Relaxed surfaces of Be3Ni2Si (R-3m)

Miller indices refer to the conventional cell with roughly a = 3.7 Å, c = 29.4 Å. A slab's termination, or an adsorbate's site, needn't be the most stable one. Unless it was free, the lattice is the bulk crystal's, which may come from another functional.

A (0001) slab (12 Be, 8 Ni and 4 Si atoms), relaxed in r2SCAN:
24
Lattice="3.6831 0 0 -1.8415 3.1897 0 0 0 32.1042" pbc="T T F"
Si 0 0 7.055
Ni 0 2.126 7.788
Be 1.842 1.063 8.512
Ni 0 0 9.367
Be 0 2.126 9.98
Be 1.842 1.063 10.773
Be 0 0 11.568
Be 0 2.126 12.267
Ni 1.842 1.063 13.001
Be 0 0 13.756
Ni 0 2.126 14.494
Si 1.842 1.063 15.327
Si 0 2.126 16.777
Ni 1.842 1.063 17.61
Be 0 0 18.348
Ni 0 2.126 19.104
Be 1.842 1.063 19.837
Be 0 0 20.536
Be 0 2.126 21.332
Be 1.842 1.063 22.124
Ni 0 0 22.738
Be 0 2.126 23.592
Ni 1.842 1.063 24.316
Si 0 0 25.049

A (11-20) slab (36 Be, 24 Ni and 12 Si atoms), relaxed in r2SCAN:
72
Lattice="6.3793 0 0 2.1264 9.7907 0 0 0 23.1877" pbc="T T F"
Si 2.067 0.751 6.878
Si 6.438 9.04 6.878
Ni 4.199 1.543 6.996
Be 6.356 2.274 7.039
Be 4.178 3.76 7.029
Be 4.328 6.031 7.029
Be 2.15 7.517 7.039
Ni 4.307 8.248 6.996
Ni 2.073 3.041 7.075
Be 6.393 4.521 7.129
Be 2.113 5.27 7.129
Ni 6.433 6.75 7.075
Si 5.293 0.722 8.75
Si 3.213 9.069 8.75
Be 3.179 2.263 8.805
Ni 5.311 3.091 8.843
Ni 3.195 6.7 8.843
Be 5.327 7.528 8.805
Ni 1.03 1.554 8.858
Be 1.087 3.766 8.866
Be 3.2 4.475 8.893
Be 5.306 5.316 8.893
Be 7.419 6.025 8.866
Ni 7.476 8.237 8.858
Ni 4.26 1.555 10.645
Ni 4.246 8.236 10.645
Si 2.117 0.726 10.67
Be 6.386 2.283 10.681
Ni 2.14 3.055 10.682
Be 4.262 3.767 10.696
Be 6.38 4.499 10.681
Be 2.126 5.292 10.681
Be 4.244 6.024 10.696
Ni 6.365 6.735 10.682
Be 2.119 7.508 10.681
Si 6.389 9.065 10.67
Si 5.307 0.726 12.518
Ni 1.07 1.555 12.543
Be 3.197 2.283 12.507
Ni 5.33 3.055 12.505
Be 1.072 3.767 12.492
Be 3.191 4.499 12.507
Be 5.315 5.292 12.507
Be 7.434 6.024 12.492
Ni 3.176 6.735 12.505
Be 5.309 7.508 12.507
Ni 7.436 8.236 12.543
Si 3.199 9.065 12.518
Ni 4.22 1.554 14.329
Ni 2.121 3.091 14.345
Be 4.277 3.766 14.322
Be 6.39 4.475 14.294
Be 2.116 5.316 14.294
Be 4.229 6.025 14.322
Ni 6.385 6.7 14.345
Ni 4.286 8.237 14.329
Si 2.103 0.722 14.438
Be 6.369 2.263 14.383
Be 2.137 7.528 14.383
Si 6.402 9.069 14.438
Be 3.166 2.274 16.148
Ni 5.263 3.041 16.113
Be 3.203 4.521 16.058
Be 5.302 5.27 16.058
Ni 3.243 6.75 16.113
Be 5.339 7.517 16.148
Ni 1.009 1.543 16.192
Be 0.988 3.76 16.159
Be 7.517 6.031 16.159
Ni 7.497 8.248 16.192
Si 5.257 0.751 16.309
Si 3.249 9.04 16.309
